Relaxed surfaces of FeNi2Ge3 (Pnma)

Miller indices refer to the conventional cell with roughly a = 5.3 Å, b = 10.2 Å, c = 5.8 Å. A slab's termination, or an adsorbate's site, needn't be the most stable one. Unless it was free, the lattice is the bulk crystal's, which may come from another functional.

A (010) slab (8 Fe, 24 Ge and 16 Ni atoms), relaxed in r2SCAN:
48
Lattice="5.4763 0 0 0 5.9358 0 0 0 32.3981" pbc="T T F"
Ge 1.033 3.307 7.126
Ge 3.771 5.595 7.126
Ni 0.04 1.173 7.289
Ni 2.778 1.794 7.289
Fe 2.689 4.126 8.703
Fe 5.427 4.777 8.703
Ge 1.672 0.451 8.787
Ge 4.41 2.516 8.788
Ge 1.041 3.404 10.389
Ge 3.779 5.499 10.389
Ni 0.025 1.139 10.476
Ni 2.763 1.828 10.476
Ni 2.708 4.112 12.019
Ni 5.447 4.791 12.019
Ge 1.699 0.431 12.082
Ge 4.437 2.537 12.082
Fe 0.025 1.12 13.725
Fe 2.763 1.848 13.725
Ge 1.046 3.449 13.718
Ge 3.784 5.455 13.718
Ge 1.7 0.433 15.364
Ge 4.439 2.535 15.364
Ni 2.713 4.109 15.415
Ni 5.451 4.794 15.415
Ni 0.026 1.141 16.983
Ni 2.764 1.826 16.983
Ge 1.038 3.401 17.034
Ge 3.776 5.503 17.034
Ge 1.692 0.481 18.68
Ge 4.43 2.487 18.68
Fe 2.713 4.088 18.673
Fe 5.451 4.816 18.673
Ge 1.039 3.399 20.316
Ge 3.778 5.505 20.316
Ni 0.03 1.145 20.379
Ni 2.768 1.824 20.379
Ni 2.714 4.107 21.922
Ni 5.452 4.797 21.923
Ge 1.698 0.437 22.009
Ge 4.436 2.531 22.009
Ge 1.067 3.419 23.611
Ge 3.805 5.485 23.611
Fe 0.049 1.159 23.695
Fe 2.787 1.81 23.695
Ni 2.698 4.142 25.109
Ni 5.436 4.763 25.109
Ge 1.706 0.34 25.272
Ge 4.443 2.629 25.272

A (031) slab (16 Fe, 48 Ge and 32 Ni atoms), relaxed in r2SCAN:
96
Lattice="5.4763 0 0 0 20.3814 0 0 0 24.7091" pbc="T T F"
Ge 4.49 3.274 7.135
Ge 3.739 6.769 7.075
Ge 3.725 13.464 7.134
Ge 4.475 16.96 7.075
Ge 4.481 10.143 7.163
Ge 3.733 20.334 7.163
Fe 2.74 4.737 7.884
Fe 5.475 14.928 7.884
Ni 5.429 1.263 8.032
Ni 5.424 8.11 7.962
Ni 2.786 11.454 8.031
Ni 2.79 18.301 7.962
Fe 5.402 5.335 8.173
Ni 2.841 8.777 8.177
Fe 2.812 15.525 8.173
Ni 5.374 18.968 8.177
Ni 2.841 1.939 8.278
Ni 5.374 12.13 8.278
Ge 1.04 3.287 8.843
Ge 1.695 6.797 8.84
Ge 1.049 10.114 8.817
Ge 1.698 13.478 8.843
Ge 1.044 16.988 8.84
Ge 1.689 20.305 8.817
Ge 4.422 1.843 10.043
Ge 3.789 5.215 10.004
Ge 4.413 8.545 10.008
Ge 3.792 12.033 10.043
Ge 4.425 15.406 10.004
Ge 3.801 18.736 10.008
Ni 2.686 3.221 10.748
Fe 2.677 9.972 10.701
Ni 0.052 13.411 10.747
Fe 0.061 20.163 10.701
Ni 0.055 6.562 10.791
Ni 2.683 16.753 10.791
Fe 2.756 0.392 11.03
Ni 5.475 3.803 11.024
Fe 5.458 10.582 11.029
Ni 2.739 13.994 11.023
Ni 2.749 7.15 11.074
Ni 5.466 17.341 11.073
Ge 1.047 8.557 11.848
Ge 1.691 18.748 11.848
Ge 1.064 1.803 11.866
Ge 1.694 5.168 11.866
Ge 1.675 11.994 11.866
Ge 1.044 15.359 11.866
Ge 4.432 0.2 12.843
Ge 3.802 3.565 12.843
Ge 3.783 10.39 12.843
Ge 4.413 13.755 12.843
Ge 4.429 7.001 12.861
Ge 3.786 17.192 12.861
Ni 2.728 8.408 13.635
Ni 0.011 18.599 13.636
Ni 2.737 1.565 13.686
Fe 0.018 4.976 13.68
Ni 0.001 11.755 13.686
Fe 2.72 15.167 13.68
Ni 5.421 8.996 13.918
Ni 2.793 19.187 13.918
Ni 5.424 2.147 13.962
Fe 2.799 5.586 14.008
Ni 2.79 12.338 13.962
Fe 5.415 15.777 14.008
Ge 1.051 0.153 14.705
Ge 1.684 3.525 14.666
Ge 1.063 7.014 14.701
Ge 1.687 10.344 14.705
Ge 1.054 13.716 14.666
Ge 1.675 17.204 14.701
Ge 3.779 2.081 15.866
Ge 4.428 5.444 15.892
Ge 3.782 8.761 15.869
Ge 4.436 12.271 15.866
Ge 3.787 15.635 15.892
Ge 4.433 18.952 15.87
Ni 0.103 3.429 16.431
Ni 2.635 13.619 16.431
Fe 2.664 0.033 16.536
Ni 2.635 6.781 16.532
Fe 0.074 10.224 16.536
Ni 0.103 16.972 16.532
Ni 2.691 4.104 16.678
Ni 0.052 7.448 16.747
Ni 0.048 14.295 16.677
Ni 2.686 17.639 16.747
Fe 0.001 0.631 16.825
Fe 2.737 10.821 16.825
Ge 0.995 5.416 17.546
Ge 1.743 15.606 17.546
Ge 1.751 2.094 17.575
Ge 1.737 8.789 17.634
Ge 0.987 12.285 17.574
Ge 1.001 18.98 17.634

A (111) slab (12 Fe, 36 Ge and 24 Ni atoms, net moment 1.2 μB), relaxed in r2SCAN:
72
Lattice="8.0761 0 0 3.7134 10.7005 0 0 0 26.3672" pbc="T T F"
Ge 9.199 5.156 7.382
Ge 5.175 5.441 7.656
Fe 7.203 4.019 8.1
Ge 4.782 7.824 8.485
Ni 3.016 5.982 8.552
Ge 6.132 1.761 8.655
Ni 8.428 1.882 8.693
Ge 9.129 7.375 8.806
Ni 2.021 3.604 8.88
Ge 2.943 1.491 9.02
Fe 4.542 3.562 9.152
Ni 6.845 7 9.151
Ge 4.555 10.46 9.507
Fe 11.005 8.657 9.66
Ni 8.598 5.262 9.949
Ge 9.12 10.274 9.957
Ge 6.279 4.976 10.18
Ni 6.821 10.293 10.389
Ge 2.925 4.864 10.621
Ni 4.561 6.583 10.591
Ge 8.765 2.897 10.738
Ni 7.204 0.924 10.84
Fe 8.588 8.156 11.05
Fe 3.151 2.491 11.344
Ge 5.541 2.565 11.315
Ge 6.273 8.087 11.255
Ni 4.529 9.686 11.761
Ge 2.908 7.861 11.879
Ge 8.89 6.011 12.117
Ni 7.238 4.153 12.169
Ni 4.902 0.393 12.251
Ge 2.573 0.417 12.516
Ni 3.177 5.662 12.848
Ge 5.511 5.753 12.752
Fe 0.799 1.984 12.893
Ge 7.234 0.183 13.041
Ge 8.919 9.003 13.326
Ni 4.9 3.524 13.519
Fe 7.277 7.202 13.474
Ge 2.565 3.433 13.616
Ge 5.503 8.769 13.851
Ni 3.174 8.793 14.117
Ge 7.262 3.176 14.25
Ni 8.914 5.034 14.198
Ge 5.168 1.325 14.489
Ni 7.26 10.201 14.606
Fe 4.925 6.696 15.023
Ge 1.803 1.1 15.112
Ge 2.535 6.621 15.052
Fe 7.564 1.031 15.317
Ni 8.948 8.262 15.527
Ge 7.388 6.289 15.629
Ge 5.151 4.323 15.746
Ni 3.515 2.603 15.776
Ni 4.969 9.594 15.978
Ge 1.797 4.211 16.187
Ni 7.554 3.925 16.419
Ge 10.745 9.613 16.41
Fe 5.147 0.53 16.708
Ge 7.235 9.427 16.86
Ni 1.231 2.186 17.216
Fe 3.534 5.624 17.215
Ge 5.133 7.696 17.347
Ni 6.055 5.583 17.487
Ge 7.023 1.812 17.562
Ni 7.724 7.304 17.674
Ge 10.02 7.425 17.713
Ni 5.06 3.204 17.815
Ge 3.294 1.362 17.882
Fe 8.95 5.168 18.267
Ge 2.901 3.746 18.711
Ge 6.954 4.03 18.985

A (021) slab (12 Fe, 36 Ge and 24 Ni atoms, net moment 1.4 μB), relaxed in r2SCAN:
72
Lattice="5.4763 0 0 0 15.4672 0 0 0 26.1647" pbc="T T F"
Ge 3.813 4.006 7.26
Ge 4.465 7.685 7.707
Ni 2.622 2.082 7.825
Fe 5.457 5.556 8.126
Ge 1.005 0.445 8.213
Ni 5.427 2.601 8.225
Ge 3.75 11.014 8.42
Fe 2.824 6.033 8.513
Ni 2.79 8.864 8.81
Ge 1.651 3.967 8.852
Ge 4.506 14.385 8.882
Ni 5.378 9.474 9.138
Ge 1.056 7.396 9.429
Ni 5.44 12.209 9.458
Ge 3.755 2.273 9.793
Ni 2.862 12.778 9.809
Fe 2.737 0.105 9.96
Ge 1.68 10.708 9.981
Ge 4.437 5.639 10.317
Fe 5.461 0.688 10.436
Ni 0.036 3.52 10.723
Ge 1.074 13.996 10.681
Ge 3.806 8.904 10.9
Ni 2.738 4.064 11.056
Ni 2.681 6.817 11.325
Ge 1.698 1.933 11.538
Ge 4.431 12.353 11.55
Ni 5.473 7.347 11.701
Fe 0.064 10.203 11.82
Ge 3.765 0.205 12.174
Ge 1.044 5.25 12.159
Fe 2.763 10.74 12.234
Ni 2.695 13.583 12.486
Ge 1.687 8.603 12.722
Ge 4.398 3.492 12.837
Ni 5.47 14.107 12.899
Ni 0.006 1.36 13.266
Ge 1.078 11.975 13.328
Ge 3.789 6.864 13.443
Ni 2.781 1.885 13.679
Fe 2.714 4.727 13.93
Ge 4.432 10.217 14.006
Ge 1.712 15.262 13.991
Fe 5.412 5.264 14.344
Ni 0.004 8.121 14.464
Ge 1.045 3.115 14.614
Ge 3.778 13.534 14.626
Ni 2.795 8.651 14.839
Ni 2.738 11.403 15.109
Ge 1.671 6.563 15.265
Ni 5.44 11.948 15.442
Ge 4.403 1.471 15.484
Fe 0.016 14.779 15.728
Ge 1.039 9.828 15.848
Ge 3.796 4.759 16.183
Fe 2.74 15.362 16.204
Ni 2.614 2.689 16.355
Ge 1.721 13.194 16.372
Ni 0.037 3.258 16.706
Ge 4.421 8.071 16.736
Ni 0.098 5.994 17.027
Ge 0.97 1.083 17.283
Ge 3.825 11.5 17.313
Ni 2.686 6.604 17.354
Ge 1.726 4.454 17.745
Fe 2.653 9.434 17.652
Ni 0.05 12.866 17.94
Fe 0.019 9.911 18.038
Ge 4.472 15.022 17.952
Ni 2.854 13.385 18.339
Ge 1.011 7.782 18.458
Ge 1.663 11.461 18.904

A (121) slab (16 Fe, 48 Ge and 32 Ni atoms, net moment 0.3 μB), relaxed in r2SCAN:
96
Lattice="8.0761 0 0 -0.6493 12.7711 0 0 0 27.0671" pbc="T T F"
Ge 1.397 12.225 7.295
Ni 0.071 10.376 7.504
Ni 6.517 6.545 7.648
Ge 0.139 8.086 7.617
Ge 2.417 9.778 7.866
Ge 4.694 7.706 8.128
Fe 2.406 7.427 8.286
Fe 3.025 1.248 8.446
Ge 1.932 4.984 8.49
Ni 4.241 5.357 8.526
Ni 3.568 11.712 8.535
Ge 4.671 2.966 8.602
Ge 6.619 4.646 8.875
Ge 1.035 2.575 9.067
Ni 6.54 8.746 9.241
Fe 0.536 0.174 9.318
Ge 6.172 0.047 9.363
Fe 0.179 6.458 9.426
Ni 6.846 2.385 9.474
Ge 0.145 10.496 9.737
Ge 4.808 10.217 9.944
Ge 2.196 12.425 10.235
Ni 2.924 3.583 10.275
Ni 2.456 9.984 10.347
Ni 4.222 7.868 10.51
Ni 4.522 1.482 10.561
Ge 1.898 7.662 10.658
Ge 4.513 5.452 10.798
Ge 6.58 7.29 11.067
Ge 1.223 5.013 11.217
Fe 6.922 4.89 11.317
Fe 6.58 11.328 11.271
Ni 0.553 2.685 11.53
Ni 0.146 9.028 11.55
Ge 6.28 2.587 11.731
Ge 0.775 0.337 11.79
Ge 2.881 2.227 12.185
Ge 4.861 12.736 12.186
Fe 4.232 10.379 12.438
Ni 2.882 6.29 12.452
Ni 2.52 12.656 12.54
Fe 4.52 3.988 12.622
Ge 1.885 10.273 12.691
Ge 4.554 8.015 12.848
Ge 6.611 9.891 13.147
Ni 7.255 1.102 13.429
Ge 1.118 7.618 13.356
Ni 6.881 7.506 13.469
Ni 0.545 5.265 13.598
Ni 0.172 11.669 13.638
Ge 6.309 5.153 13.711
Ge 0.816 2.88 13.92
Ge 2.873 4.756 14.219
Ge 5.542 2.498 14.376
Fe 2.907 8.784 14.445
Ni 4.907 0.115 14.527
Fe 3.195 2.392 14.629
Ni 4.545 6.481 14.615
Ge 2.566 0.035 14.881
Ge 4.546 10.544 14.882
Ge 1.147 10.184 15.336
Ge 6.652 12.434 15.277
Ni 7.281 3.743 15.517
Ni 6.874 10.087 15.537
Fe 0.846 1.443 15.796
Fe 0.505 7.881 15.75
Ge 6.204 7.758 15.85
Ge 0.847 5.482 16
Ge 2.913 7.319 16.269
Ge 5.529 5.109 16.409
Ni 2.905 11.289 16.506
Ni 3.204 4.903 16.557
Ni 4.97 2.787 16.72
Ge 5.231 0.346 16.832
Ni 4.503 9.188 16.792
Ge 2.619 2.554 17.123
Ge 7.282 2.275 17.33
Fe 7.248 6.313 17.641
Ni 0.581 10.386 17.593
Fe 6.891 12.597 17.749
Ge 1.255 12.724 17.704
Ni 0.887 4.025 17.826
Ge 6.391 10.197 18
Ge 0.808 8.125 18.192
Ni 3.859 1.059 18.532
Ni 3.186 7.414 18.541
Ge 2.756 9.805 18.465
Ge 5.495 7.787 18.577
Fe 4.402 11.523 18.621
Fe 5.021 5.344 18.781
Ge 2.733 5.065 18.939
Ge 5.01 2.994 19.201
Ni 0.909 6.226 19.419
Ge 7.288 4.685 19.451
Ni 7.356 2.395 19.563
Ge 6.03 0.546 19.772

A (120) slab (12 Fe, 36 Ge and 24 Ni atoms), relaxed in r2SCAN:
72
Lattice="5.9358 0 0 0 14.7736 0 0 0 25.8717" pbc="T T F"
Ge 5.524 11.409 7.372
Ni 5.013 9.041 7.578
Ge 3.396 0.554 7.75
Ni 4.115 13.118 8.057
Ge 0.385 7.26 8.15
Fe 4.855 2.491 8.422
Ge 5.486 4.83 8.4
Fe 1.065 9.802 8.442
Ge 2.467 11.707 8.722
Ni 4.107 6.749 9.052
Ge 3.369 9.058 9.086
Ni 1.979 14.006 9.09
Ge 0.71 1.164 9.295
Ni 4.784 10.937 9.649
Ni 1.021 3.511 9.705
Ge 5.678 13.321 9.665
Ge 2.424 5.382 9.924
Fe 4.16 0.417 10.107
Fe 1.78 7.705 10.13
Ge 3.247 2.784 10.165
Ni 4.748 4.616 10.725
Ge 0.406 9.621 10.781
Ni 1.158 11.931 10.842
Ge 5.469 6.998 10.874
Ni 4.077 8.907 11.431
Ge 2.498 13.9 11.383
Ni 1.836 1.477 11.521
Ge 3.379 11.235 11.505
Ge 0.39 3.353 11.945
Fe 1.111 5.677 11.999
Fe 4.82 13.136 11.984
Ge 5.552 0.693 12.054
Ni 4.084 2.556 12.489
Ge 2.483 7.594 12.497
Ge 3.401 4.93 12.656
Ni 1.801 9.951 12.679
Ni 4.769 6.852 13.192
Ge 0.433 11.873 13.215
Ge 5.45 9.209 13.374
Ni 1.116 14.247 13.382
Ge 2.584 1.336 13.816
Fe 1.852 3.667 13.887
Fe 4.079 11.127 13.872
Ge 3.358 13.451 13.926
Ni 4.804 0.553 14.349
Ge 0.412 5.568 14.367
Ni 1.109 7.896 14.439
Ge 5.466 2.904 14.487
Ni 4.126 4.873 15.03
Ge 2.501 9.806 14.997
Ge 3.374 7.183 15.09
Ni 1.779 12.187 15.146
Fe 4.747 9.099 15.741
Ge 0.279 14.019 15.706
Fe 1.191 1.612 15.763
Ge 5.391 11.422 15.947
Ge 2.71 3.482 16.205
Ni 1.816 5.868 16.225
Ni 3.989 13.292 16.166
Ge 3.677 0.866 16.576
Ni 4.947 2.797 16.781
Ge 0.401 7.748 16.782
Ni 1.139 10.056 16.819
Ge 5.437 5.096 17.148
Fe 4.036 7.001 17.429
Fe 1.887 14.313 17.448
Ge 2.519 11.974 17.471
Ge 3.351 9.541 17.721
Ni 1.15 3.685 17.814
Ge 0.429 1.476 18.121
Ni 2.045 7.758 18.29
Ge 2.564 5.391 18.498
